Relaxed crystal structures

UCoGa5 (P4/mmm), no spin, relaxed in r2SCAN:
{"group": "P4/mmm", "cell": {"a": 4.202, "c": 6.628}, "sites": [["U", "1a", 0, 0, 0], ["Co", "1b", 0, 0, 0.5], ["Ga", "1c", 0.5, 0.5, 0], ["Ga", "4i", 0, 0.5, 0.3076]]}

NpCoGa5 (P4/mmm), relaxed in PBEsol:
{"group": "P4/mmm", "cell": {"a": 4.16, "c": 6.688}, "sites": [["Np", "1a", 0, 0, 0], ["Co", "1b", 0, 0, 0.5], ["Ga", "1c", 0.5, 0.5, 0], ["Ga", "4i", 0, 0.5, 0.307]]}

VCoGa8 (Pm-3m), relaxed in r2SCAN:
{"group": "Pm-3m", "cell": {"a": 5.583}, "sites": [["V", "1a", 0, 0, 0], ["Co", "1b", 0.5, 0.5, 0.5], ["Ga", "8g", 0.2529, 0.2529, 0.2529]]}

MoCoGa8 (Pm-3m), relaxed in r2SCAN:
{"group": "Pm-3m", "cell": {"a": 5.643}, "sites": [["Mo", "1a", 0, 0, 0], ["Co", "1b", 0.5, 0.5, 0.5], ["Ga", "8g", 0.2565, 0.2565, 0.2565]]}

NbCoGa8 (Pm-3m), relaxed in r2SCAN:
{"group": "Pm-3m", "cell": {"a": 5.714}, "sites": [["Nb", "1a", 0, 0, 0], ["Co", "1b", 0.5, 0.5, 0.5], ["Ga", "8g", 0.2583, 0.2583, 0.2583]]}

NpCoGa7 (P4mm), relaxed in r2SCAN:
{"group": "P4mm", "cell": {"a": 4.153, "c": 9.428}, "sites": [["Np", "1a", 0, 0, 0], ["Co", "1a", 0, 0, 0.3583], ["Ga", "1b", 0.5, 0.5, -0.0126], ["Ga", "2c", 0.5, 0, 0.2241], ["Ga", "2c", 0.5, 0, 0.4993], ["Ga", "2c", 0.5, 0, 0.7659]]}

VCoGa8 (Fd-3m), relaxed in r2SCAN:
{"group": "Fd-3m", "origin": 1, "cell": {"a": 11.231}, "sites": [["V", "8a", 0, 0, 0], ["Co", "8b", 0.5, 0.5, 0.5], ["Ga", "16c", 0.125, 0.125, 0.125], ["Ga", "16d", 0.625, 0.625, 0.625], ["Ga", "32e", 0.8739, 0.8739, 0.8739]]}

VCoGa8 (Imma), relaxed in r2SCAN:
{"group": "Imma", "cell": {"a": 7.882, "b": 5.598, "c": 15.825}, "sites": [["V", "4e", 0, 0.25, 0.1289], ["Co", "4e", 0, 0.25, 0.6202], ["Ga", "4a", 0, 0, 0], ["Ga", "4b", 0, 0, 0.5], ["Ga", "8h", 0, 0.9954, 0.2537], ["Ga", "16j", 0.2513, 0.9972, 0.1249]]}

VCoGa8 (P4/nmm), relaxed in r2SCAN:
{"group": "P4/nmm", "origin": 2, "cell": {"a": 5.588, "c": 11.224}, "sites": [["V", "2c", 0.25, 0.25, 0.1341], ["Co", "2c", 0.25, 0.25, 0.618], ["Ga", "4d", 0, 0, 0], ["Ga", "4e", 0, 0, 0.5], ["Ga", "8j", 0.9974, 0.9974, 0.2557]]}

VCoGa8 (P4/mmm), relaxed in r2SCAN:
{"group": "P4/mmm", "cell": {"a": 5.48, "c": 5.777}, "sites": [["V", "1a", 0, 0, 0], ["Co", "1c", 0.5, 0.5, 0], ["Ga", "8r", 0.256, 0.256, 0.2778]]}
